Relaxed structures from a DFT study of these cases:
- tetrakis(dimethylamido)hafnium adsorbed on a full inhibitor layer of acetic acid (bound by AcOH → C2H3O2* + H*; 3.2 per nm²) on bare C54-TiSi2(001)
- the reaction [C2H3O2]* + Hf(NMe2)4 → NMe2* + [C2H3O2]Hf(NMe2)3* (Hf(NMe2)4 = tetrakis(dimethylamido)hafnium) at a full inhibitor layer of acetic acid (bound by AcOH → C2H3O2* + H*; 3.2 per nm²) on bare C54-TiSi2(001)
- tetrakis(dimethylamido)hafnium adsorbed on a full inhibitor layer of acetic acid (bound by AcOH → C2H3O2* + H*; 3.2 per nm²), less one molecule per cell, on bare C54-TiSi2(001)
- the reaction Hf(NMe2)4 → C8H23HfN4* + H* (by C-H scission; Hf(NMe2)4 = tetrakis(dimethylamido)hafnium) at a full inhibitor layer of acetic acid (bound by AcOH → C2H3O2* + H*; 3.2 per nm²), less one molecule per cell, on bare C54-TiSi2(001)
- the reaction [C2H3O2]* + Hf(NMe2)4 → NMe2* + [C2H3O2]Hf(NMe2)3* (Hf(NMe2)4 = tetrakis(dimethylamido)hafnium) at a full inhibitor layer of acetic acid (bound by AcOH → C2H3O2* + H*; 3.2 per nm²), less one molecule per cell, on bare C54-TiSi2(001)
- the reaction Hf(NMe2)4 → Hf(NMe2)3* + NMe2* (Hf(NMe2)4 = tetrakis(dimethylamido)hafnium) at a full inhibitor layer of acetic acid (bound by AcOH → C2H3O2* + H*; 3.2 per nm²), less one molecule per cell, on bare C54-TiSi2(001)

They can include metastable forms and reference structures, such as a clean host or a free molecule. Learned potentials proposed many of the starting structures, and made any amorphous part.

A slab (C16H40HfN4O8Si64Ti32), relaxed in r2SCAN+rVV10 with the first 48 atoms held:
165
Lattice="12.5473 0 0 -1.763 12.492 0 0 0 27.5" pbc="T T F"
Si 4.962 0.254 6
Ti 2.242 0.781 6
Si 12.07 1.307 6
Si 9.447 1.816 6
Ti 6.727 2.342 6
Si 4.008 2.869 6
Si 1.384 3.377 6
Ti 11.212 3.904 6
Si 8.493 4.43 6
Si 5.869 4.939 6
Ti 3.15 5.465 6
Si 0.43 5.992 6
Si 10.354 6.5 6
Ti 7.634 7.027 6
Si 4.915 7.553 6
Si 2.292 8.062 6
Ti -0.428 8.588 6
Si 9.4 9.115 6
Si 6.776 9.623 6
Ti 4.057 10.15 6
Si 1.338 10.676 6
Si -1.286 11.184 6
Ti 8.542 11.711 6
Si 5.822 12.238 6
Ti 0 0 8.127
Si 9.828 0.527 8.127
Si 7.204 1.035 8.127
Ti 4.485 1.562 8.127
Si 1.765 2.088 8.127
Si 11.689 2.596 8.127
Ti 8.97 3.123 8.127
Si 6.25 3.65 8.127
Si 3.627 4.158 8.127
Ti 0.907 4.684 8.127
Si 10.735 5.211 8.127
Si 8.112 5.719 8.127
Ti 5.392 6.246 8.127
Si 2.673 6.773 8.127
Si 0.049 7.281 8.127
Ti 9.877 7.808 8.127
Si 7.158 8.334 8.127
Si 4.534 8.842 8.127
Ti 1.815 9.369 8.127
Si -0.905 9.896 8.127
Si 9.019 10.404 8.127
Ti 6.299 10.931 8.127
Si 3.58 11.457 8.127
Si 0.956 11.965 8.127
Ti 10.772 1.526 10.234
Si 8.045 2.099 10.25
Si 9.895 4.113 10.238
Si 8.94 6.735 10.248
Ti 3.582 7.833 10.241
Si 5.409 9.905 10.235
Si 7.189 11.99 10.242
Si 3.555 0.532 10.308
Si 0.942 0.989 10.289
Si 5.439 2.628 10.285
Ti 2.686 3.128 10.294
Si -0.046 3.635 10.256
Ti 7.155 4.706 10.268
Si 4.419 5.291 10.302
Si 1.849 5.738 10.314
Ti 11.645 6.194 10.311
Si 6.322 7.318 10.253
Si 0.836 8.352 10.303
Si 10.858 8.821 10.322
Si 2.773 10.388 10.273
Ti 0.058 10.901 10.328
Si 9.819 11.468 10.251
Ti 6.251 0.078 10.373
Ti 8.083 9.34 10.362
Si 3.491 1.853 12.346
Ti 0.481 2.313 12.343
Si 10.446 2.802 12.313
Si 7.569 3.353 12.336
Si 10.858 7.446 12.335
Si 7.599 10.914 12.337
Si 5.062 11.097 12.292
Si 11.259 0.21 12.362
Ti 8.599 0.873 12.388
Ti 4.923 4.011 12.368
Si 1.958 4.427 12.369
Ti 9.376 5.367 12.364
Si 6.683 6.04 12.375
Si 4.319 6.841 12.424
Si 3.294 9.203 12.374
Si 0.903 9.688 12.44
Ti 10.146 10.099 12.444
Ti 2.432 11.745 12.411
Si -0.684 12.056 12.382
Si -0.584 4.783 12.471
Ti 1.209 6.983 12.491
Ti 5.958 8.69 12.454
Si 8.513 7.806 12.551
Si 5.845 1.592 12.787
O 2.182 1.642 13.536
H 9.684 2.062 13.506
H 8.336 4.201 13.523
O 3.256 4.662 13.541
H 6.125 5.001 13.536
O -0.462 7.694 13.529
H 10.893 5.299 13.649
C 1.976 0.25 13.998
C 3.384 6.106 13.974
C -0.204 9.11 13.973
O 11.144 9.766 14.026
O 2.125 6.61 14.115
O 1.484 12.207 14.34
O 8.539 8.182 14.371
O 6.368 8.664 14.486
H 5.761 12.3 14.475
H 8.174 1.495 14.607
N 6.048 1.327 14.654
H 0.121 0.782 14.941
C 7.379 0.788 14.938
C 7.478 8.47 15.032
H 5.065 3.149 15.106
H 6.833 3.268 15.067
H 4.078 10.445 15.082
C 1.077 0.322 15.207
H 5.058 5.632 15.278
C 4.106 6.163 15.298
H 1.38 8.483 15.299
C 0.428 9.013 15.331
C 5.989 2.624 15.352
H 4.299 7.211 15.532
H 2.955 2.853 15.603
H -0.884 11.811 15.584
H 0.579 10.017 15.728
H 5.647 10.627 15.861
H 7.537 0.657 16.012
H 1.535 0.934 15.99
H -0.255 8.47 15.99
H 3.455 5.743 16.068
C 4.574 10.505 16.06
Hf 4.127 0.019 16.247
H 6.021 2.472 16.437
C 7.632 8.588 16.512
H 4.449 9.521 16.541
C 3.093 2.924 16.685
H 8.06 9.57 16.735
H 3.736 3.791 16.881
H 8.332 7.838 16.875
N 4.044 11.573 16.867
H 6.669 8.504 17.009
H 2.11 3.14 17.132
N 3.663 1.716 17.244
H 2.51 9.695 17.584
N 1.26 11.398 17.587
H 1.537 0.343 18.01
H 0.834 9.369 18.022
H -0.817 11.165 17.959
C 1.649 10.1 18.112
H 5.762 11.801 18.069
C 4.678 11.623 18.161
C 0.033 11.804 18.245
C 3.824 1.845 18.679
H 4.554 10.679 18.713
H 4.265 12.428 18.772
H 4.597 2.585 18.935
H 4.099 0.888 19.126
H 2.889 2.175 19.153
H 1.899 10.167 19.183
H 0.133 11.724 19.339

A slab (C16H40HfN4O8Si64Ti32), relaxed in r2SCAN+rVV10 with the first 48 atoms held:
165
Lattice="12.5473 0 0 -1.763 12.492 0 0 0 27.5" pbc="T T F"
Si 4.962 0.254 6
Ti 2.242 0.781 6
Si 12.07 1.307 6
Si 9.447 1.816 6
Ti 6.727 2.342 6
Si 4.008 2.869 6
Si 1.384 3.377 6
Ti 11.212 3.904 6
Si 8.493 4.43 6
Si 5.869 4.939 6
Ti 3.15 5.465 6
Si 0.43 5.992 6
Si 10.354 6.5 6
Ti 7.634 7.027 6
Si 4.915 7.553 6
Si 2.292 8.062 6
Ti -0.428 8.588 6
Si 9.4 9.115 6
Si 6.776 9.623 6
Ti 4.057 10.15 6
Si 1.338 10.676 6
Si -1.286 11.184 6
Ti 8.542 11.711 6
Si 5.822 12.238 6
Ti 0 0 8.127
Si 9.828 0.527 8.127
Si 7.204 1.035 8.127
Ti 4.485 1.562 8.127
Si 1.765 2.088 8.127
Si 11.689 2.596 8.127
Ti 8.97 3.123 8.127
Si 6.25 3.65 8.127
Si 3.627 4.158 8.127
Ti 0.907 4.684 8.127
Si 10.735 5.211 8.127
Si 8.112 5.719 8.127
Ti 5.392 6.246 8.127
Si 2.673 6.773 8.127
Si 0.049 7.281 8.127
Ti 9.877 7.808 8.127
Si 7.158 8.334 8.127
Si 4.534 8.842 8.127
Ti 1.815 9.369 8.127
Si -0.905 9.896 8.127
Si 9.019 10.404 8.127
Ti 6.299 10.931 8.127
Si 3.58 11.457 8.127
Si 0.956 11.965 8.127
Ti 10.782 1.537 10.233
Si -0.044 3.639 10.248
Si 9.892 4.125 10.226
Si 8.945 6.727 10.248
Si 6.324 7.309 10.245
Si 9.816 11.456 10.247
Si 7.197 12.033 10.242
Si 3.53 0.533 10.307
Si 0.929 0.994 10.291
Si 8.037 2.081 10.271
Si 5.451 2.617 10.26
Ti 2.687 3.138 10.274
Ti 7.171 4.684 10.268
Si 4.431 5.29 10.318
Si 1.849 5.735 10.305
Ti 11.65 6.199 10.31
Ti 3.587 7.84 10.257
Si 0.837 8.351 10.294
Si 10.851 8.823 10.325
Ti 8.086 9.324 10.315
Si 5.408 9.951 10.287
Si 2.804 10.395 10.253
Ti 0.046 10.912 10.328
Ti 6.282 0.032 10.425
Si 7.512 10.828 12.235
Si 11.201 0.168 12.34
Si 3.412 1.877 12.333
Ti 0.433 2.317 12.337
Si 10.338 2.853 12.278
Si 10.867 7.447 12.343
Si 7.594 3.354 12.387
Ti 4.928 3.97 12.379
Si 1.945 4.415 12.355
Ti 9.371 5.367 12.374
Si 6.68 6.031 12.356
Si 4.283 6.845 12.441
Ti 5.959 8.66 12.442
Si 3.335 9.286 12.392
Si 0.909 9.665 12.405
Ti 10.105 10.082 12.441
Ti 2.388 11.751 12.43
Si -0.778 12.06 12.387
Si -0.599 4.767 12.458
Ti 1.226 6.991 12.472
Si 8.515 7.818 12.533
Ti 8.651 0.841 12.58
Si 5.852 1.508 12.56
Si 5.066 11.167 12.652
O 2.114 1.624 13.488
O 3.241 4.655 13.519
H 6.102 4.967 13.508
O -0.452 7.713 13.53
H 8.324 4.258 13.553
H 9.627 2.066 13.685
H 10.898 5.299 13.654
C 1.969 0.178 13.963
H 5.991 1.206 14.023
C 3.329 6.091 13.98
C -0.192 9.14 13.958
O 11.154 9.792 14.002
O 2.056 6.558 14.122
O 1.451 12.123 14.062
O 8.533 8.19 14.361
O 6.347 8.599 14.489
C 5.365 11.633 14.544
N 8.322 0.027 14.596
H 8.165 11.094 14.683
H 11.582 2.387 14.851
C 7.459 8.418 15.031
H 4.492 12.108 15.004
H 5.054 3.504 15.069
H 5.557 10.706 15.091
H 0.278 0.673 15.198
C 1.268 0.23 15.293
H 5.05 5.79 15.262
C 4.027 6.148 15.314
H 1.327 8.403 15.294
C 0.47 9.075 15.311
C 7.673 11.861 15.298
H 6.949 5.288 15.363
H 10.239 0.091 15.532
H 11.763 3.984 15.592
H 4.04 7.19 15.638
H 0.808 10.073 15.59
H -0.614 11.709 15.674
Hf 8.445 1.85 15.841
C 11.503 2.934 15.796
H 5.314 1.956 15.851
C 5.551 3.019 15.925
N 6.977 3.25 15.929
H 1.865 0.821 15.994
H 3.46 5.552 16.035
H -0.257 8.713 16.043
C 7.295 4.642 16.182
H 7.33 11.408 16.232
N 10.171 2.812 16.338
H 8.373 4.79 16.254
H -0.286 2.537 16.488
C 7.596 8.435 16.518
H 5.08 3.418 16.836
H 8.487 8.994 16.802
H 7.733 7.408 16.864
H 6.706 8.854 16.982
H 6.825 4.996 17.113
H 10.308 4.587 17.492
H 6.03 0.94 17.554
N 8.134 0.876 17.611
C 10.097 3.514 17.613
H 10.177 0.621 18.04
H 9.108 3.411 18.067
C 6.842 0.582 18.188
H 10.831 3.114 18.328
H 4.935 11.991 18.326
C 9.197 0.393 18.464
H 7.376 11.793 18.612
H 6.721 1.053 19.177
H 9.15 0.85 19.465
